Relaxed structures: R-3m B(11-20) on Pm-3m BaSnO3(110)

2 cells of B(11-20) on 3 of BaSnO3(110), with [2-201] along [1-11]; the film is strained by +3.1% and −1.1% in the plane and −0.4% along its normal. The learned potential PET-MAD placed the film on the substrate, for up to three pairs of terminations. DFT then relaxed up to 6 Å on each side of the interface, with the rest of the substrate held and the rest of the film rigid, and the same atoms of each slab alone.

The interface (B168Ba21O63Sn21), relaxed in r2SCAN+rVV10:
273
Lattice="4.1233 5.8312 0 -8.2465 5.8312 0 0 0 51.2" pbc="T T F"
O -6.184 4.471 6.657
O -2.061 4.47 6.657
O 2.063 4.471 6.657
Ba -4.122 5.684 7.665
Ba 0.001 5.684 7.665
Ba -4.122 11.515 7.665
O 0.001 2.621 7.809
O -4.122 8.452 7.809
O 0.001 8.452 7.809
Sn -2.06 2.974 7.906
Sn 2.063 2.974 7.906
Sn -2.06 8.805 7.906
O -6.185 7.136 9.104
O -2.061 7.136 9.104
O 2.062 7.136 9.104
O -2.065 4.23 9.477
O 2.058 4.23 9.477
O -2.065 10.061 9.477
O -0.001 0.017 10.736
Sn -6.185 5.826 10.74
O -4.124 5.848 10.736
Sn -2.062 5.826 10.74
O -0.001 5.848 10.736
Sn 2.061 5.826 10.74
Ba -0.002 2.889 10.787
Ba -4.126 8.72 10.787
Ba -0.003 8.72 10.787
O -2.062 1.458 12.209
O -6.185 4.373 12.209
O -2.062 4.373 12.209
O 2.062 4.373 12.209
O -6.185 7.289 12.209
O -2.062 7.289 12.209
Ba 0 0 13.667
O -4.123 2.916 13.667
Sn -2.062 2.916 13.667
O 0 2.916 13.667
Sn 2.062 2.916 13.667
Ba -4.123 5.831 13.667
Ba 0 5.831 13.667
O -4.123 8.747 13.667
Sn -2.062 8.747 13.667
O -2.062 1.458 15.124
O -6.185 4.373 15.124
O -2.062 4.373 15.124
O 2.062 4.373 15.124
O -6.185 7.289 15.124
O -2.062 7.289 15.124
O 0 0 16.582
Ba -4.123 2.916 16.582
Ba 0 2.916 16.582
Sn -6.185 5.831 16.582
O -4.123 5.831 16.582
Sn -2.062 5.831 16.582
O 0 5.831 16.582
Sn 2.062 5.831 16.582
Ba -4.123 8.747 16.582
O -2.062 1.458 18.04
O -6.185 4.373 18.04
O -2.062 4.373 18.04
O 2.062 4.373 18.04
O -6.185 7.289 18.04
O -2.062 7.289 18.04
Ba 0 0 19.498
O -4.123 2.916 19.498
Sn -2.062 2.916 19.498
O 0 2.916 19.498
Sn 2.062 2.916 19.498
Ba -4.123 5.831 19.498
Ba 0 5.831 19.498
O -4.123 8.747 19.498
Sn -2.062 8.747 19.498
O -2.062 1.458 20.956
O -6.185 4.373 20.956
O -2.062 4.373 20.956
O 2.062 4.373 20.956
O -6.185 7.289 20.956
O -2.062 7.289 20.956
O -0.02 5.751 22.277
Ba -3.986 2.901 22.401
Sn 2.058 5.776 22.39
Sn -2.119 5.857 22.363
O -4.169 5.984 22.389
Ba -4.133 8.748 22.413
Ba -0.135 2.885 22.492
Sn -6.173 5.87 22.474
O -4.081 11.601 22.484
O -2.234 4.469 23.773
O 2.031 7.155 23.787
O 2.143 4.195 23.946
O -5.998 4.361 23.917
O -2.011 7.404 23.868
O -6.245 7.245 24.144
Ba -0.189 5.661 24.878
Ba -0.275 0.316 25.268
Sn -1.809 8.811 25.323
Ba -3.932 5.685 25.476
Sn 1.943 3.059 25.681
O -0.078 2.913 25.822
O -0.115 8.068 26.062
O -3.534 8.181 26.05
O 1.633 5.144 26.421
O -5.824 4.469 26.776
O -1.822 5.101 27.049
B 0.003 7.444 27.361
B -3.668 8.595 27.412
B 0.928 5.756 27.464
Sn -1.179 3.147 27.564
B -4.246 10.222 27.719
B -2.579 10.024 27.844
B -0.921 5.913 27.856
B -5.242 8.904 27.971
B 1.57 7.253 28.101
B -1.129 7.53 28.734
B -2.569 8.406 28.759
B 0.084 4.915 28.898
B -4.246 7.634 28.857
B 0.474 8.354 28.935
B -3.587 11.27 28.917
B 2.966 4.644 28.953
B 1.667 5.644 29.008
B -1.11 6.023 29.628
B -2.535 9.969 29.626
B -3.61 4.166 29.747
B -4.216 6.006 29.723
B -5.278 8.885 29.688
B 0.511 1.216 29.789
B -0.07 3.004 29.815
B 1.527 7.149 29.798
B -3.584 8.582 30.225
B -5.231 4.611 30.338
B -2.567 5.56 30.305
B 0.533 5.753 30.341
B -0.148 7.405 30.288
B -4.183 10.26 30.302
B -1.121 1.697 30.422
B 1.541 2.634 30.371
B 0.519 3.854 31.245
B -2.574 4.08 31.239
B -5.248 6.122 31.233
B -3.597 6.743 31.217
B -0.091 0.522 31.295
B -1.136 3.224 31.264
B -4.221 3.452 31.258
B -6.683 6.977 31.266
B 1.559 2.692 32.117
B -5.259 4.611 32.108
B -2.551 5.607 32.09
B -1.125 1.706 32.152
B 0.521 5.739 32.249
B -0.108 7.42 32.242
B -3.601 8.652 32.225
B -4.216 10.336 32.233
B 0.524 1.344 32.695
B -0.092 3.058 32.698
B -3.599 4.26 32.695
B -4.215 5.974 32.698
B -1.132 6.068 32.816
B 1.557 7.076 32.818
B -5.255 8.983 32.816
B -2.567 9.992 32.818
B 2.99 4.681 33.685
B -0.086 4.898 33.686
B 1.568 5.549 33.686
B -1.133 7.596 33.685
B -4.209 7.813 33.686
B 0.519 8.25 33.685
B -2.555 8.465 33.686
B -3.605 11.166 33.685
B -1.131 6.068 34.557
B 1.556 7.074 34.554
B -5.254 8.984 34.557
B -2.567 9.99 34.554
B 0.524 1.343 34.676
B -0.094 3.058 34.674
B -3.599 4.259 34.676
B -4.218 5.974 34.674
B 0.524 5.717 35.134
B -0.092 7.432 35.137
B -3.599 8.633 35.134
B -4.215 10.348 35.137
B -1.132 1.694 35.255
B 1.557 2.703 35.256
B -5.255 4.61 35.255
B -2.567 5.618 35.256
B -0.086 0.524 36.124
B -1.133 3.223 36.124
B -4.21 3.44 36.124
B 0.519 3.877 36.124
B -2.555 4.091 36.125
B -5.257 6.138 36.124
B -3.605 6.793 36.124
B -6.679 7.007 36.125
B -1.131 1.695 36.995
B 1.556 2.701 36.993
B -5.254 4.61 36.995
B -2.567 5.617 36.993
B 0.524 5.717 37.115
B -0.095 7.431 37.113
B -3.599 8.632 37.115
B -4.218 10.347 37.113
B 0.524 1.344 37.572
B -0.092 3.058 37.575
B -3.599 4.26 37.572
B -4.215 5.974 37.575
B -1.132 6.068 37.694
B 1.557 7.076 37.695
B -5.255 8.983 37.694
B -2.567 9.992 37.695
B 2.99 4.681 38.563
B -0.086 4.898 38.563
B 1.568 5.549 38.564
B -1.133 7.596 38.563
B -4.209 7.813 38.563
B 0.519 8.25 38.562
B -2.555 8.465 38.564
B -3.605 11.166 38.562
B -1.131 6.068 39.434
B 1.556 7.074 39.431
B -5.254 8.984 39.434
B -2.567 9.99 39.431
B 0.524 1.343 39.553
B -0.094 3.058 39.551
B -3.599 4.259 39.553
B -4.218 5.974 39.551
B 0.524 5.717 40.011
B -0.092 7.432 40.014
B -3.599 8.633 40.011
B -4.215 10.348 40.014
B -1.134 1.705 40.128
B 1.559 2.69 40.127
B -5.257 4.621 40.128
B -2.564 5.606 40.127
B -0.092 0.548 40.989
B -1.121 3.231 40.992
B -4.215 3.464 40.989
B 0.521 3.847 40.987
B -2.572 4.081 40.992
B -5.245 6.146 40.992
B -3.602 6.763 40.987
B -6.695 6.996 40.992
B -1.087 1.736 41.885
B 1.514 2.661 41.882
B -5.21 4.651 41.885
B -2.61 5.577 41.882
B 0.533 5.726 41.92
B -0.103 7.425 41.921
B -3.591 8.641 41.92
B -4.227 10.341 41.921
B 0.523 1.259 42.501
B -0.093 3.138 42.499
B -3.601 4.175 42.501
B -1.13 6.035 42.474
B -4.216 6.053 42.499
B 1.554 7.113 42.476
B -5.253 8.95 42.474
B -2.569 10.028 42.476
B -3.618 2.578 43.315
B -0.077 4.737 43.307
B 2.963 4.69 43.347
B -7.741 5.494 43.315
B 1.585 5.541 43.346
B -1.16 7.605 43.347
B -4.2 7.653 43.307
B -2.538 8.457 43.346
B -0.97 6.066 44.144
B 1.396 7.078 44.148
B -5.093 8.981 44.144
B -2.727 9.994 44.148
B 0.522 5.796 44.668
B -0.099 7.35 44.666
B -3.601 8.712 44.668
B -4.222 10.265 44.666

The strained slab of R-3m B(11-20) alone (B168), relaxed in r2SCAN+rVV10:
168
Lattice="4.1233 5.8312 0 -8.2465 5.8312 0 0 0 30.24" pbc="T T F"
B 0.473 5.829 6.52
B -0.148 7.359 6.52
B -3.65 8.744 6.52
B -4.271 10.274 6.519
B -1.006 6.087 7.051
B 1.331 7.1 7.052
B -5.129 9.003 7.05
B -2.792 10.016 7.051
B -3.658 2.598 7.904
B 2.918 4.715 7.861
B -0.141 4.758 7.904
B -7.781 5.514 7.904
B 1.53 5.557 7.862
B -1.205 7.631 7.862
B -4.264 7.674 7.903
B -2.594 8.473 7.862
B 0.471 1.296 8.738
B -0.144 3.144 8.738
B -3.653 4.212 8.738
B -4.268 6.06 8.738
B -1.192 6.06 8.699
B 1.517 7.127 8.7
B -5.315 8.976 8.698
B -2.606 10.043 8.7
B 0.468 5.745 9.29
B -0.144 7.442 9.29
B -3.655 8.661 9.29
B -4.267 10.357 9.289
B -1.149 1.744 9.351
B 1.475 2.696 9.35
B -5.273 4.659 9.351
B -2.648 5.612 9.35
B -0.138 0.576 10.247
B -1.181 3.246 10.239
B -4.261 3.492 10.247
B 0.465 3.865 10.247
B -2.614 4.11 10.238
B -5.305 6.161 10.239
B -3.658 6.78 10.247
B -6.737 7.025 10.238
B -1.185 1.725 11.111
B 1.512 2.715 11.109
B -5.308 4.64 11.111
B -2.612 5.631 11.109
B 0.472 5.754 11.234
B -0.145 7.431 11.234
B -3.651 8.669 11.234
B -4.268 10.347 11.234
B 0.474 1.364 11.69
B -0.143 3.078 11.693
B -3.65 4.279 11.69
B -4.266 5.994 11.693
B -1.182 6.088 11.812
B 1.506 7.096 11.813
B -5.305 9.003 11.812
B -2.617 10.011 11.813
B 2.939 4.7 12.681
B -0.137 4.917 12.681
B 1.517 5.569 12.682
B -1.184 7.616 12.681
B -4.26 7.833 12.681
B 0.468 8.27 12.68
B -2.606 8.485 12.682
B -3.655 11.186 12.68
B 1.505 7.094 13.549
B -2.618 10.01 13.549
B -1.181 6.088 13.552
B -5.305 9.004 13.552
B 0.473 1.363 13.671
B -0.145 3.078 13.669
B -3.65 4.279 13.671
B -4.268 5.993 13.669
B 0.474 5.737 14.129
B -0.143 7.452 14.132
B -3.65 8.653 14.129
B -4.266 10.367 14.132
B -1.182 1.714 14.25
B 1.506 2.723 14.251
B -5.305 4.63 14.25
B -2.617 5.638 14.251
B -0.137 0.544 15.12
B -1.184 3.243 15.119
B -4.26 3.46 15.12
B 0.468 3.897 15.119
B -2.606 4.111 15.12
B -5.307 6.158 15.119
B -3.655 6.812 15.119
B -6.729 7.027 15.12
B -1.181 1.714 15.991
B 1.505 2.721 15.988
B -5.305 4.63 15.991
B -2.618 5.636 15.988
B 0.473 5.737 16.11
B -0.145 7.451 16.108
B -3.65 8.652 16.11
B -4.268 10.367 16.108
B 0.474 1.364 16.567
B -0.143 3.078 16.57
B -3.65 4.279 16.567
B -4.266 5.994 16.57
B -1.182 6.088 16.689
B 1.506 7.096 16.69
B -5.305 9.003 16.689
B -2.617 10.011 16.69
B 2.939 4.7 17.558
B -0.137 4.917 17.558
B 1.517 5.569 17.559
B -1.184 7.616 17.558
B -4.26 7.833 17.558
B 0.468 8.27 17.558
B -2.606 8.485 17.559
B -3.655 11.186 17.558
B -1.181 6.088 18.429
B 1.505 7.094 18.426
B -5.305 9.004 18.429
B -2.618 10.01 18.426
B 0.473 1.363 18.548
B -0.145 3.078 18.546
B -3.65 4.279 18.548
B -4.268 5.993 18.546
B 0.474 5.737 19.006
B -0.143 7.452 19.009
B -3.65 8.653 19.006
B -4.266 10.367 19.009
B -1.184 1.725 19.123
B 1.508 2.71 19.122
B -5.308 4.641 19.123
B -2.615 5.626 19.122
B -0.143 0.568 19.984
B -1.172 3.251 19.987
B -4.266 3.484 19.984
B 0.47 3.867 19.982
B -2.623 4.101 19.988
B -5.295 6.166 19.987
B -3.653 6.783 19.982
B -6.746 7.016 19.988
B -1.137 1.756 20.88
B 1.463 2.681 20.877
B -5.26 4.671 20.88
B -2.66 5.597 20.877
B 0.482 5.746 20.915
B -0.154 7.445 20.916
B -3.641 8.661 20.915
B -4.277 10.361 20.916
B 0.472 1.279 21.496
B -0.143 3.158 21.494
B -3.651 4.195 21.496
B -4.267 6.073 21.494
B -1.18 6.054 21.469
B 1.504 7.133 21.471
B -5.304 8.97 21.469
B -2.619 10.048 21.471
B -3.668 2.598 22.31
B 2.912 4.71 22.343
B -0.127 4.757 22.302
B -7.791 5.514 22.31
B 1.534 5.561 22.341
B -1.211 7.625 22.343
B -4.251 7.673 22.302
B -2.589 8.477 22.341
B -1.02 6.086 23.139
B 1.345 7.098 23.143
B -5.144 9.001 23.139
B -2.778 10.014 23.143
B 0.472 5.816 23.663
B -0.149 7.37 23.661
B -3.652 8.732 23.663
B -4.272 10.285 23.661
